Relaxed structures: Fm-3m BaF2(110) on Pnma BeAl2O4(010)

3 cells of BaF2(110) on 2 of BeAl2O4(010), with [1-10] along [001]; the film is strained by +1.6% and +1.4% in the plane and −1.2% along its normal. The learned potential PET-MAD placed the film on the substrate, for up to three pairs of terminations. DFT then relaxed up to 6 Å on each side of the interface, with the rest of the substrate held and the rest of the film rigid, and the same atoms of each slab alone.

The interface (48 Al, 27 Ba, 24 Be, 54 F and 96 O atoms), relaxed in r2SCAN+rVV10:
249
Lattice="4.4146 0 0 0 18.7545 0 0 0 50.4" pbc="T T F"
O 3.257 8.018 7.399
O 3.257 17.395 7.399
O 0.931 1.437 7.585
Al 4.34 9.311 7.633
O 0.931 10.814 7.585
Al 4.34 18.688 7.633
Be 1.858 0.814 8.765
O 0.894 4.022 8.809
O 3.102 5.615 8.751
Al 2.436 7.301 8.836
Be 1.858 10.191 8.765
O 0.894 13.399 8.809
O 3.102 14.992 8.751
Al 2.436 16.678 8.836
O 3.402 0.886 8.891
O 1.136 8.678 8.853
O 3.402 10.263 8.891
O 1.136 18.056 8.853
Al 0.092 2.456 8.988
Be 0.144 5.353 8.973
Al 0.092 11.833 8.988
Be 0.144 14.73 8.973
Al 2.172 4.665 10.013
O 1.042 6.223 9.983
Al 2.172 14.043 10.013
O 1.042 15.6 9.983
O 1.134 1.477 10.151
Al 0.002 9.361 10.247
O 1.134 10.854 10.151
Al 0.002 18.738 10.247
O 3.304 3.137 10.252
O 3.301 7.865 10.328
O 3.304 12.514 10.252
O 3.301 17.243 10.328
O 1.258 3.849 11.523
Be 4.104 3.845 11.536
O 3.343 5.314 11.514
Al 0.031 6.799 11.528
O 1.258 13.227 11.523
Be 4.104 13.223 11.536
O 3.343 14.691 11.514
Al 0.031 16.176 11.528
O 3.275 0.636 11.579
Al 2.188 2.153 11.57
O 0.952 8.513 11.572
Be 2.506 8.518 11.589
O 3.275 10.014 11.579
Al 2.188 11.53 11.57
O 0.952 17.89 11.572
Be 2.506 17.895 11.589
O 3.34 3.157 12.829
O 3.282 7.845 12.829
O 3.34 12.534 12.829
O 3.282 17.223 12.829
Al 0 0 12.912
Al 2.207 4.689 12.912
Al 0 9.377 12.912
Al 2.207 14.066 12.912
O 1.133 1.532 12.996
O 1.075 6.221 12.996
O 1.133 10.909 12.996
O 1.075 15.598 12.996
O 3.474 0.847 14.277
Be 1.916 0.871 14.277
Al 4.392 2.556 14.277
O 1.067 4.059 14.277
O 3.148 5.536 14.277
Be 0.291 5.56 14.277
Al 2.23 7.244 14.277
O 1.141 8.748 14.277
Be 1.916 10.248 14.277
O 3.474 10.225 14.277
Al 4.392 11.933 14.277
O 1.067 13.437 14.277
Be 0.291 14.937 14.277
O 3.148 14.913 14.277
Al 2.23 16.622 14.277
O 1.141 18.125 14.277
Al 0 0 15.642
O 1.133 1.532 15.559
Al 2.207 4.689 15.642
O 1.075 6.221 15.559
Al 0 9.377 15.642
O 1.133 10.909 15.559
Al 2.207 14.066 15.642
O 1.075 15.598 15.559
O 3.34 3.157 15.726
O 3.282 7.845 15.726
O 3.34 12.534 15.726
O 3.282 17.223 15.726
O 3.274 0.629 17.007
Al 2.185 2.133 17.007
O 1.267 3.841 17.007
Be 4.123 3.818 17.007
O 3.348 5.318 17.007
Al 0.022 6.821 17.007
O 0.941 8.53 17.007
Be 2.499 8.506 17.007
O 3.274 10.007 17.007
Al 2.185 11.51 17.007
O 1.267 13.219 17.007
Be 4.123 13.195 17.007
O 3.348 14.695 17.007
Al 0.022 16.199 17.007
O 0.941 17.907 17.007
Be 2.499 17.884 17.007
O 3.34 3.157 18.289
O 3.282 7.845 18.289
O 3.34 12.534 18.289
O 3.282 17.223 18.289
Al 0 0 18.372
Al 2.207 4.689 18.372
Al 0 9.377 18.372
Al 2.207 14.066 18.372
O 1.133 1.532 18.456
O 1.075 6.221 18.456
O 1.133 10.909 18.456
O 1.075 15.598 18.456
Al 4.397 2.547 19.711
O 1.065 4.06 19.718
Be 0.287 5.547 19.694
O 3.148 5.558 19.723
Al 2.226 7.257 19.741
Al 4.401 11.925 19.712
O 1.074 13.428 19.713
Be 0.296 14.911 19.688
O 3.158 14.928 19.721
Al 2.23 16.633 19.74
Be 1.896 0.847 19.752
O 3.466 0.841 19.765
O 1.132 8.753 19.779
Be 1.896 10.224 19.756
O 3.467 10.213 19.771
O 1.135 18.133 19.775
O 1.073 6.219 20.944
O 1.092 15.58 20.928
O 1.097 1.565 21.032
O 1.109 10.925 21.043
O 3.344 3.232 21.108
Al 2.187 4.723 21.082
O 3.355 12.588 21.105
Al 2.209 14.085 21.083
Al 4.378 0.035 21.271
O 3.236 7.846 21.3
Al 4.377 9.411 21.268
O 3.241 17.214 21.295
Al 2.324 2.248 22.281
Be 2.333 8.699 22.307
Al 2.34 11.615 22.304
Be 2.339 18.084 22.306
O 3.3 5.39 22.442
Al 0.171 6.772 22.409
O 1.233 13.172 22.439
Al 0.184 16.14 22.359
O 3.093 0.66 22.47
O 1.218 3.812 22.46
Be 4.081 3.894 22.489
O 3.103 10.016 22.512
Be 4.099 13.237 22.51
O 3.329 14.747 22.454
O 0.88 17.83 22.528
O 0.87 8.479 22.562
O 3.218 3.197 23.63
O 3.236 12.542 23.632
Al 2.157 4.84 23.798
O 0.948 6.083 23.822
Al 2.186 14.082 23.798
O 1.025 15.433 23.764
F 2.324 4.68 25.548
F 2.436 14.208 25.543
Ba 0.091 9.453 25.614
F 2.368 8.031 25.786
F 2.234 10.877 25.869
Ba 0.029 2.948 25.964
F 2.236 1.722 26.15
Ba 0.173 15.959 26.099
F 2.387 17.194 26.197
F 0.078 4.758 27.818
Ba 2.294 6.428 27.79
F 0.102 7.915 27.867
F 0.097 10.99 27.899
Ba 2.326 12.468 27.855
F 0.139 14.115 27.893
F 0.076 1.605 28.144
Ba 2.308 0.109 28.173
F 0.121 17.399 28.232
F 2.301 4.838 30.047
Ba 0.095 3.296 30.142
F 2.308 7.894 30.054
Ba 0.102 9.444 30.064
F 2.31 11.002 30.079
F 2.32 14.095 30.071
F 2.301 1.77 30.224
Ba 0.108 15.643 30.171
F 2.317 17.165 30.224
Ba 2.309 0.082 32.274
F 0.101 1.628 32.273
F 0.103 4.787 32.274
Ba 2.309 6.333 32.274
F 0.101 7.88 32.273
F 0.103 11.038 32.274
Ba 2.309 12.585 32.274
F 0.101 14.131 32.273
F 0.103 17.29 32.274
F 2.311 1.661 34.424
Ba 0.102 3.207 34.423
F 2.308 4.754 34.423
F 2.311 7.912 34.424
Ba 0.102 9.459 34.423
F 2.308 11.006 34.423
F 2.311 14.164 34.424
Ba 0.102 15.71 34.423
F 2.308 17.257 34.423
Ba 2.309 0.082 36.573
F 0.101 1.628 36.572
F 0.103 4.787 36.573
Ba 2.309 6.333 36.573
F 0.101 7.88 36.572
F 0.103 11.038 36.573
Ba 2.309 12.585 36.573
F 0.101 14.131 36.572
F 0.103 17.29 36.573
F 2.31 1.654 38.743
Ba 0.1 3.207 38.71
F 2.309 4.76 38.743
F 2.31 7.905 38.743
Ba 0.1 9.459 38.71
F 2.309 11.012 38.743
F 2.31 14.157 38.743
Ba 0.1 15.71 38.71
F 2.309 17.263 38.743
F 0.101 1.642 40.882
F 0.103 4.774 40.881
F 0.101 7.893 40.882
F 0.103 11.026 40.881
F 0.101 14.145 40.882
F 0.103 17.277 40.881
Ba 2.307 0.083 40.968
Ba 2.307 6.334 40.968
Ba 2.307 12.586 40.968
Ba 0.1 3.207 42.906
Ba 0.1 9.458 42.906
Ba 0.1 15.71 42.906
F 2.312 1.777 42.993
F 2.309 4.635 42.983
F 2.312 8.029 42.993
F 2.309 10.886 42.983
F 2.312 14.28 42.993
F 2.309 17.138 42.983

The strained slab of Fm-3m BaF2(110) alone (27 Ba and 54 F atoms), relaxed in r2SCAN+rVV10:
81
Lattice="4.4146 0 0 0 18.7545 0 0 0 30.24" pbc="T T F"
F 2.311 1.776 6.549
F 2.311 14.278 6.548
Ba 0.099 3.205 6.639
F 2.309 4.635 6.558
F 2.311 8.029 6.55
Ba 0.1 9.457 6.639
F 2.309 10.885 6.559
Ba 0.101 15.707 6.639
F 2.309 17.134 6.559
Ba 2.308 0.081 8.574
Ba 2.306 6.333 8.574
Ba 2.306 12.584 8.574
F 0.1 1.638 8.664
F 0.102 4.775 8.665
F 0.099 7.89 8.663
F 0.102 11.026 8.664
F 0.101 14.141 8.664
F 0.102 17.277 8.664
F 2.309 1.653 10.804
Ba 0.099 3.206 10.837
F 2.308 4.759 10.804
F 2.309 7.905 10.804
Ba 0.1 9.457 10.837
F 2.308 11.011 10.804
F 2.31 14.156 10.804
Ba 0.1 15.709 10.837
F 2.308 17.261 10.804
Ba 2.309 0.079 12.972
F 0.1 1.626 12.972
F 0.103 4.784 12.973
Ba 2.309 6.331 12.972
F 0.1 7.877 12.972
F 0.103 11.035 12.973
Ba 2.309 12.582 12.972
F 0.1 14.129 12.972
F 0.103 17.287 12.973
F 2.31 1.658 15.122
Ba 0.101 3.205 15.122
F 2.307 4.752 15.122
F 2.31 7.91 15.122
Ba 0.101 9.456 15.122
F 2.307 11.003 15.122
F 2.31 14.161 15.122
Ba 0.101 15.708 15.122
F 2.307 17.255 15.122
Ba 2.309 0.079 17.272
F 0.1 1.626 17.271
F 0.103 4.784 17.272
Ba 2.309 6.331 17.272
F 0.1 7.877 17.271
F 0.103 11.035 17.272
Ba 2.309 12.582 17.272
F 0.1 14.129 17.271
F 0.103 17.287 17.272
F 2.309 1.651 19.441
Ba 0.1 3.205 19.409
F 2.308 4.758 19.441
F 2.309 7.903 19.441
Ba 0.1 9.456 19.409
F 2.308 11.009 19.441
F 2.309 14.154 19.441
Ba 0.1 15.708 19.409
F 2.308 17.261 19.441
F 0.1 1.639 21.581
F 0.102 4.772 21.58
F 0.1 7.891 21.581
F 0.102 11.023 21.58
F 0.1 14.142 21.581
F 0.102 17.275 21.58
Ba 2.307 0.08 21.666
Ba 2.307 6.332 21.666
Ba 2.307 12.583 21.666
Ba 0.1 3.204 23.605
Ba 0.1 9.456 23.605
Ba 0.1 15.707 23.605
F 2.312 1.775 23.692
F 2.309 4.632 23.682
F 2.312 8.026 23.692
F 2.309 10.884 23.682
F 2.312 14.278 23.692
F 2.309 17.135 23.682
